Relaxed surfaces of Zn2WO4 (C2/c)

Miller indices refer to the conventional cell with roughly a = 7.9 Å, b = 10.9 Å, c = 4.8 Å, beta = 114.8°. A slab's termination, or an adsorbate's site, needn't be the most stable one. Unless it was free, the lattice is the bulk crystal's, which may come from another functional.

A (13-1) slab (32 O, 8 W and 16 Zn atoms), relaxed in r2SCAN+U:
56
Lattice="7.3101 0 0 -2.2708 8.9122 0 0 0 26.7569" pbc="T T F"
O 1.904 7.035 7.298
Zn 4.72 2.265 7.87
O 6.346 3.108 7.904
Zn 2.69 1.31 8.206
O -0.328 5.543 8.325
W 0.958 6.848 8.694
O -0.098 8.391 8.658
O 1.301 2.334 9.097
W 0.216 3.767 9.109
O 1.732 4.996 9.344
O 2.092 7.449 10.106
O 4.822 1.492 10.287
Zn -1.311 8.641 10.277
Zn 3.692 8.612 10.384
Zn 3.27 5.085 10.538
O -0.585 3.793 10.688
O -0.251 6.754 10.921
Zn 5.478 5.548 11.074
O 2.551 0.329 11.455
O 2.963 3.152 11.524
W 3.867 1.64 11.778
W 1.137 7.303 12.06
O 2.026 5.777 12.298
O 2.547 8.6 12.351
Zn -0.405 3.273 12.911
O 5.217 2.249 12.984
O 5.685 5.142 13.144
Zn 1.82 3.892 13.186
O 0.277 7.491 13.613
Zn 4.142 8.741 13.571
Zn 1.327 0.448 13.846
O 3.016 1.472 13.773
O 3.415 4.033 14.406
O 3.936 6.856 14.459
W 4.825 5.331 14.697
W 4.366 2.081 14.979
O 5.27 0.569 15.233
O 5.682 3.392 15.302
Zn 0.484 7.086 15.683
O -1.097 5.879 15.836
O -0.763 8.841 16.069
Zn 2.692 7.548 16.219
Zn 2.27 4.021 16.372
O 3.411 2.23 16.47
Zn -0.037 3.993 16.48
O 3.87 5.185 16.651
O 4.23 7.638 17.413
W -1.564 8.866 17.648
O 6.932 1.387 17.66
O 6.06 4.242 18.099
W 5.004 5.785 18.063
O -1.02 7.091 18.432
Zn 5.543 2.412 18.551
O 1.887 0.613 18.852
Zn 3.513 1.456 18.886
O 4.058 5.598 19.459

A (132) slab (56 O, 14 W and 28 Zn atoms), relaxed in r2SCAN+U with the first 46 atoms held:
98
Lattice="9.197 0 0 4.5474 12.2695 0 0 0 29.0756" pbc="T T F"
O 11.225 8.265 11.749
O 4.217 10.148 11.851
O 3.709 2.852 12.246
O 5.897 4.735 12.349
Zn 8.644 8.215 12.519
W 11.334 10.311 12.56
O 4.78 7.521 12.695
O 6.847 9.377 12.679
Zn 9.258 0.38 12.77
Zn 2.681 6.85 12.987
O 9.64 10.123 13.078
O 11.706 11.978 13.062
W 5.153 9.189 13.196
Zn 7.843 11.285 13.238
O 6.042 2.495 13.408
O 8.231 4.378 13.511
O 12.27 9.352 13.905
O 5.261 11.235 14.008
Zn 3.461 2.446 14.178
W 6.151 4.541 14.22
O 1.664 3.607 14.338
O 8.794 1.752 14.354
Zn 8.623 6.88 14.429
Zn 6.695 1.08 14.646
O 4.457 4.353 14.737
O 6.523 6.209 14.721
W 9.167 3.42 14.856
Zn 2.659 5.515 14.897
O 5.407 8.995 15.068
O 7.595 10.878 15.17
O 7.087 3.582 15.565
O 9.275 5.465 15.668
Zn 12.022 8.945 15.838
W 5.515 11.041 15.879
O 8.159 8.252 16.014
O 10.225 10.107 15.998
Zn 3.44 1.111 16.089
Zn 6.059 7.58 16.306
O 1.34 0.439 16.381
O 13.018 10.853 16.397
W 8.531 9.919 16.515
Zn 11.221 12.015 16.557
O 9.42 3.226 16.727
O 2.412 5.109 16.83
O 6.451 10.082 17.224
O 8.64 11.965 17.327
O 7.719 9.195 7.496
O 10.053 9.657 8.633
W 8.087 9.698 9.08
O 10.748 7.102 9.269
O 3.64 9.021 9.344
O 8.005 11.524 9.332
Zn 1.66 0.378 9.368
O 2.544 2.179 9.52
Zn 5.311 7.77 9.744
W 11.115 8.747 9.825
O 6.369 9.377 9.784
Zn 4.83 10.705 9.961
O 4.906 3.637 10.194
Zn 9.179 6.462 10.239
Zn 4.999 5.636 10.496
O 8.816 8.51 10.462
O 2.919 5.191 10.592
W 2.728 3.443 10.809
O 11.022 10.557 10.764
O 7.55 2.956 10.941
O 5.475 1.096 11.015
Zn 9.119 1.755 11.012
Zn 8.492 12.189 11.188
O 10.231 3.414 11.404
W 5.843 2.74 11.515
Zn 8.533 4.727 11.583
Zn 6.785 3.234 17.493
W 9.474 5.22 17.561
O 5.087 4.546 17.672
Zn 11.373 8.042 17.888
O 7.767 5.004 18.135
Zn 6.198 6.206 18.064
O 9.843 6.864 18.06
W 3.393 4.517 18.266
O 8.843 9.673 18.311
O 3.202 2.769 18.484
Zn 1.122 2.325 18.58
O 11.049 11.72 18.613
Zn 6.139 1.499 18.837
O 10.412 4.324 18.881
Zn 5.838 9.525 19.114
Zn 0.81 0.19 19.331
O 4.299 10.853 19.292
W 8.75 11.484 19.251
O 3.577 5.782 19.556
Zn 4.461 7.583 19.707
O 11.86 8.706 19.743
O 7.028 11.209 19.732
O 4.569 0.859 19.806
W 11.778 10.533 19.995
O 9.812 10.574 20.443
O 12.146 11.036 21.579

A (061) slab (56 O, 14 W and 28 Zn atoms), relaxed in r2SCAN+U:
98
Lattice="7.9314 0 0 -2.1677 14.0966 0 0 0 28.3211" pbc="T T F"
O 1.92 1.856 7.197
O 7.138 2.428 7.43
Zn 3.559 1.592 8.173
O -0.31 11.963 8.25
W 0.548 1.732 8.311
O -1.948 14.019 8.409
Zn 5.549 2.517 8.656
O -0.059 5.879 9.075
O 5.123 6.352 9.277
O 2.398 0.581 9.626
O 0.974 3.031 9.609
Zn 4.424 13.543 9.605
W -0.43 12.895 9.675
Zn 1.598 4.95 9.862
O 6.986 1.44 10.05
O 6.166 3.829 9.987
Zn 2.736 12.073 9.992
W 6.497 5.685 10.142
Zn 3.433 6.251 10.402
O 0.887 12.121 10.68
O -1.904 12.632 10.7
O 5.706 9.66 10.772
O 2.984 10.283 10.918
Zn 2.859 1.737 11.251
W 7.485 2.731 11.328
O 0.029 4.575 11.522
O 6.801 7 11.467
O 3.995 7.685 11.725
Zn -0.491 8.863 11.671
O 4.994 5.303 11.859
W 4.341 9.551 11.85
Zn 4.242 3.46 11.961
Zn 1.081 10.514 12.013
O 0.914 1.898 12.129
O 3.674 13.656 12.411
O 6.179 2.616 12.526
O 3.149 0.172 12.646
Zn 5.567 12.771 12.78
Zn 0.699 5.768 12.966
W 5.362 6.688 13.11
O 4.723 10.957 13.056
O 5.779 8.541 13.284
O 1.963 11.673 13.377
W 2.344 13.523 13.55
Zn 1.269 0.277 13.649
Zn 2.08 7.502 13.617
O 2.949 9.257 13.553
O 6.714 5.934 14.003
O 3.797 3.553 14.066
O 1.094 4.166 14.318
O 4.011 6.546 14.255
Zn 5.728 2.598 14.704
Zn -1.392 9.823 14.672
O 4.859 0.842 14.768
W 3.297 10.674 14.771
O 3.678 12.524 14.944
O 2.029 1.559 15.037
W 2.446 3.411 15.211
O 0.918 13.24 15.265
Zn 7.11 4.331 15.355
Zn 0.074 11.425 15.542
O 4.659 9.928 15.675
O 1.629 7.484 15.795
O 1.966 10.54 15.91
O -1.037 8.201 16.192
Zn 4.56 13.682 16.308
Zn 3.566 6.64 16.36
W 3.467 0.548 16.471
O 2.814 4.797 16.462
Zn 0.368 1.237 16.65
O 3.813 2.414 16.596
O -0.152 5.524 16.799
O 1.007 3.1 16.854
W 0.323 7.368 16.993
Zn 4.95 8.363 17.07
O 2.656 13.913 17.403
O 2.102 0.439 17.549
O -0.387 11.564 17.621
O 4.753 12.075 17.641
Zn 4.375 3.848 17.919
W 1.311 4.415 18.179
O 1.642 6.271 18.334
O 0.822 8.66 18.271
Zn 2.905 12.124 18.329
Zn 6.21 5.15 18.459
W 6.071 11.301 18.646
O 6.835 7.068 18.712
O 5.41 9.518 18.695
Zn 1.216 10.653 18.716
O 2.685 3.748 19.044
O -0.064 4.221 19.246
Zn 2.259 7.582 19.665
O -0.343 10.177 19.912
W -0.671 8.367 20.01
Zn 4.249 8.508 20.148
O 5.95 12.233 20.072
O 0.67 7.671 20.891
O 5.889 8.243 21.124

A (001) slab (24 O, 6 W and 12 Zn atoms), relaxed in r2SCAN+U:
42
Lattice="6.7385 0 0 -2.0708 6.4124 0 0 0 28.0332" pbc="T T F"
O 2.542 3.265 7.378
Zn 3.27 5 7.581
Zn 6.154 0.658 8.32
O 2.889 0.212 8.382
O 4.784 2.107 8.365
W 3.032 1.99 8.592
O 0.809 1.799 8.988
Zn 1.691 5.706 10.004
O 2.835 2.619 10.304
O 0.532 4.21 10.316
W 0.577 2.494 10.744
O 5.616 2.134 11.103
O 1.142 0.511 11.211
Zn 5.175 0.098 11.721
Zn 3.814 2.996 12.034
O 1.283 2.608 12.512
O 3.464 0.947 12.682
W 1.756 0.475 12.948
O 6.341 0.301 13.309
O -0.194 5.138 13.291
Zn 4.646 4.189 13.853
Zn 1.08 3.677 14.18
O 1.455 1.153 14.724
O -0.819 2.728 14.742
W 6.041 0.979 15.085
O 4.333 0.507 15.351
O 4.443 5.258 15.521
Zn 1.912 4.87 15.999
Zn 2.621 1.355 16.312
O -0.084 0.942 16.823
O 0.11 5.732 16.93
W -1.589 5.372 17.289
O 5.193 3.656 17.718
O 2.891 5.247 17.73
Zn 4.035 2.161 18.029
O -1.822 6.067 19.045
W 2.693 5.876 19.441
Zn 1.642 0.796 19.713
O 4.908 1.242 19.651
O 0.942 5.759 19.668
Zn 2.456 2.866 20.452
O 3.183 4.601 20.655

A (041) slab (40 O, 10 W and 20 Zn atoms), relaxed in r2SCAN+U:
70
Lattice="7.9314 0 0 -0.1232 10.2375 0 0 0 26.9354" pbc="T T F"
O 1.885 3.08 7.248
O 7.105 3.599 7.585
O 1.697 9.2 7.633
O 0.188 0.967 8.113
Zn 3.525 2.632 8.15
W 0.519 2.762 8.328
Zn 5.517 3.44 8.793
Zn 6.56 0.308 9.218
W 1.583 9.887 9.193
Zn 4.734 9.058 9.34
O 2.363 1.416 9.431
O 7.794 6.603 9.721
O 0.938 3.8 9.84
O 6.948 2.175 10.003
O 5.059 7.168 9.981
O 2.901 8.959 10.053
O 0.105 9.483 10.163
O 6.081 4.516 10.344
Zn 1.586 5.58 10.455
W 6.436 6.322 10.776
Zn 3.154 7.147 11.099
Zn 2.811 2.317 11.225
W 7.418 3.241 11.485
O -0.043 5.036 11.968
O 5.702 10.229 11.993
O 0.868 2.324 12.15
Zn 4.148 3.963 12.178
O 6.806 7.473 12.217
Zn 7.602 9.32 12.242
O 3.127 0.553 12.332
O 5.025 5.714 12.4
O 6.121 2.92 12.646
O 4.015 8.103 12.624
W 4.371 9.906 13.092
Zn 1.243 0.514 13.37
Zn 0.678 6.055 13.565
W 5.358 6.899 13.843
O 3.731 3.648 14.29
O 5.715 8.703 14.311
O 4.827 0.855 14.536
O 6.726 6.015 14.604
Zn 2.127 7.486 14.693
O 2.924 9.333 14.719
Zn 5.704 2.605 14.758
O 1.053 4.244 14.785
O 4.027 6.577 14.943
O 1.964 1.533 14.967
W 2.434 3.328 15.451
Zn 7.042 4.251 15.71
Zn 6.575 9.659 15.837
W 3.417 0.246 16.159
Zn 0.335 0.989 16.48
O 3.771 2.053 16.592
O 1.693 7.323 16.772
O 2.905 4.394 16.932
O 6.828 7.847 16.883
O 4.67 9.638 16.954
O 0.983 2.768 17.095
O 1.935 10.203 17.214
O 7.489 5.153 17.505
Zn 4.995 7.748 17.596
Zn 3.293 6.261 17.718
W 0.215 6.919 17.743
Zn 4.335 3.128 18.143
W 1.403 3.806 18.607
Zn 6.327 3.936 18.786
O 1.733 5.602 18.822
O 0.101 7.606 19.302
O 2.747 2.97 19.35
O 0.036 3.488 19.687

A (100) slab (24 O, 6 W and 12 Zn atoms), relaxed in r2SCAN+U with the first 14 atoms held:
42
Lattice="4.7918 0 0 0 10.896 0 0 0 24.0884" pbc="T T F"
O 2.852 0.544 10.957
O 0.37 2.235 10.957
Zn 1.349 4.144 11.018
Zn 3.745 6.752 11.018
O 2.766 8.661 10.957
O 0.457 10.352 10.957
W 4.298 1.12 12.044
W 1.902 9.776 12.044
O 0.951 0.544 13.132
O 3.433 2.235 13.131
Zn 2.454 4.144 13.07
Zn 0.058 6.752 13.07
O 1.038 8.661 13.131
O 3.347 10.352 13.132
O 4.134 3.131 7.282
O 1.738 7.765 7.282
O 2.009 4.925 7.439
O 4.405 5.971 7.439
Zn 0.555 1.785 7.718
Zn 2.951 9.111 7.718
W 3.489 4.406 8.384
W 1.093 6.49 8.384
O 0.185 4.852 9.537
O 2.581 6.044 9.537
Zn 1.883 1.466 9.562
O 2.692 3.281 9.597
O 0.296 7.615 9.597
Zn 4.279 9.43 9.562
Zn 1.92 1.466 14.527
O 1.112 3.281 14.491
O 3.508 7.615 14.491
Zn 4.316 9.43 14.527
O 3.619 4.852 14.551
O 1.223 6.044 14.551
W 0.314 4.406 15.705
W 2.71 6.49 15.705
Zn 3.249 1.785 16.37
Zn 0.853 9.111 16.37
O 1.795 4.925 16.65
O 4.191 5.971 16.65
O 4.461 3.131 16.807
O 2.066 7.765 16.807

A (111) slab (32 O, 8 W and 16 Zn atoms), relaxed in r2SCAN+U:
56
Lattice="6.7385 0 0 0.8676 9.1559 0 0 0 26.0323" pbc="T T F"
O 4.689 1.443 7.437
O 5.087 6.629 7.805
O 7.235 8.128 7.93
O 5.721 3.916 8.11
W 5.382 8.482 8.073
O 3.525 8.9 8.124
Zn 2.538 1.634 8.185
O 0.614 1.737 8.583
Zn 4.328 5.122 8.632
Zn 7.012 6.233 8.596
W 5.646 2.247 8.79
O 3.382 3.051 9.125
Zn 1.837 8.634 9.246
O 4.964 0.564 9.646
O 3.738 5.22 10.437
O 5.374 2.856 10.651
Zn 1.138 5.626 10.672
W 3.267 3.137 11.05
O 1.547 3.666 11.138
Zn 2.607 8.899 11.443
Zn 5.036 0.23 11.547
O 4.551 7.752 11.459
O 3.078 1.451 11.55
O 6.134 5.517 11.881
W 4.451 6.063 11.996
O 2.252 6.345 12.202
Zn 6.483 3.2 12.262
O 3.925 3.987 12.594
O 2.478 8.677 13.438
Zn 5.791 0.307 13.77
O 4.151 6.318 13.83
W 1.952 6.601 14.037
O 7.007 7.146 14.152
O 2.457 2.057 14.482
Zn 0.5 3.278 14.485
Zn 3.796 3.764 14.589
O 1.852 4.911 14.574
O 4.856 8.997 14.895
W 2.268 0.37 14.982
O 0.161 0.651 15.381
Zn 5.265 7.037 15.361
O 2.665 7.444 15.595
O 0.571 2.943 16.386
Zn 4.566 4.029 16.786
O 2.153 0.456 16.907
W 6.628 1.261 17.243
O 4.921 1.771 17.449
Zn 6.13 6.43 17.436
Zn 2.075 7.541 17.4
Zn 2.998 1.873 17.847
O 2.878 3.764 17.908
O 7.42 8.748 17.923
W 1.021 4.181 17.959
O 5.907 4.535 18.103
O 1.316 6.034 18.227
O 0.846 2.064 18.595

A (021) slab (32 O, 8 W and 16 Zn atoms), relaxed in r2SCAN+U:
56
Lattice="7.2217 0 0 -2.11 7.6455 0 0 0 28.7054" pbc="T T F"
O 3.636 1.431 7.378
O 0.204 2.267 8.391
O 4.9 3.434 8.532
O 0.031 5.047 8.928
Zn 1.844 5.978 8.949
Zn 7.027 0.427 9.101
W 3.761 1.616 9.072
W -0.668 3.445 9.364
Zn 3.669 4.76 9.485
O 1.009 7.628 9.606
O 2.635 2.793 9.841
O 5.458 1.427 9.968
Zn -0.802 6.668 10.052
O 5.176 4.487 10.77
O 0.022 3.172 11.099
Zn 1.886 2.854 11.814
O -0.235 5.978 11.8
Zn 5.97 0.906 11.916
O 2.345 4.93 11.871
O 2.026 7.641 12.37
W 5.863 4.252 12.511
W 1.369 6.041 12.822
O 5.193 2.635 12.884
Zn -1.828 7.519 13.328
Zn 3.241 1.753 13.38
O 0.225 4.296 13.549
O 4.84 5.344 13.467
O -0.062 7.146 14.138
O 2.065 5.877 14.568
O 6.495 0.033 15.238
O 3.889 1.082 15.157
Zn 0.872 3.624 15.325
Zn 3.832 5.503 15.377
O 6.142 2.742 15.821
W 0.634 6.982 15.884
W 5.472 1.125 16.195
O -0.022 5.382 16.336
O 1.768 0.447 16.834
Zn 5.365 4.471 16.789
Zn 2.227 2.523 16.891
O 2.238 7.045 16.906
O 4.091 2.205 17.606
O 6.159 0.89 17.936
O 5.877 3.95 18.738
Zn 2.806 6.354 18.653
O 1.478 2.584 18.865
O 0.994 5.395 19.099
Zn 0.445 0.617 19.22
W 4.781 1.932 19.341
W 0.352 3.761 19.633
Zn 4.308 4.95 19.604
O 4.083 0.33 19.777
Zn 0.16 7.045 19.756
O 6.436 1.943 20.173
O 3.91 3.11 20.315
O 0.478 3.946 21.327

A (310) slab (40 O, 10 W and 20 Zn atoms), relaxed in r2SCAN+U with the first 28 atoms held:
70
Lattice="4.7918 0 0 1.692 16.7329 0 0 0 27.8634" pbc="T T F"
Zn 1.75 1.053 11.71
W 1.198 6.416 11.836
Zn 5.437 12.136 12.041
O 2.73 2.905 12.179
O 4.458 14.014 12.391
O 5.039 4.557 12.542
O 2.643 5.62 12.775
O 2.149 15.666 12.753
O 4.544 16.729 12.986
O 5.125 7.272 13.137
O 0.37 1.648 13.349
Zn 4.146 9.149 13.487
W 3.594 14.87 13.692
Zn 1.349 3.499 13.818
Zn 1.75 11.696 14.046
W 4.298 0.326 14.172
Zn 3.745 6.046 14.377
O 2.73 13.548 14.514
O 2.766 7.924 14.726
O 5.039 15.2 14.877
O 5.248 9.576 15.088
O 2.643 16.262 15.111
O 2.852 10.638 15.322
O 3.433 1.182 15.473
O 5.162 12.29 15.685
Zn 2.454 3.059 15.822
W 1.902 8.78 16.027
Zn 6.141 14.142 16.153
O 1.024 9.48 7.654
Zn 2.308 8.107 7.775
O 3.658 11.176 8.175
O 1.262 12.218 8.401
O 3.385 14.003 8.61
W 5.14 10.453 9.002
Zn 4.595 15.204 9.346
W 2.753 12.505 9.402
Zn 3.513 7.293 9.556
O 4.22 3.358 9.921
O 4.343 9.121 9.945
Zn 0.522 1.882 10
O 1.836 10.676 10.216
O 2.137 5.053 10.468
O 4.235 11.82 10.464
O 4.527 6.091 10.663
O 1.978 13.325 10.862
O 2.053 7.751 11.023
Zn 5.937 15.069 11.202
W 3.54 4.28 11.327
Zn 3.014 9.756 11.519
Zn 4.878 5.439 16.345
W 4.352 10.916 16.537
Zn 1.955 0.127 16.661
O 1.047 7.444 16.841
O 1.121 1.87 17.001
O 3.364 9.105 17.2
O 3.657 3.376 17.399
O 5.754 10.142 17.396
O 1.264 4.52 17.648
O 3.548 6.074 17.918
O 3.671 11.837 17.942
Zn 2.578 13.313 17.864
Zn 4.379 7.903 18.307
W 0.347 2.69 18.462
Zn 4.988 16.724 18.518
W 2.752 4.742 18.861
O 4.507 1.193 19.253
O 1.838 2.978 19.462
O 4.234 4.019 19.688
Zn 0.792 7.089 20.088
O 2.076 5.715 20.209
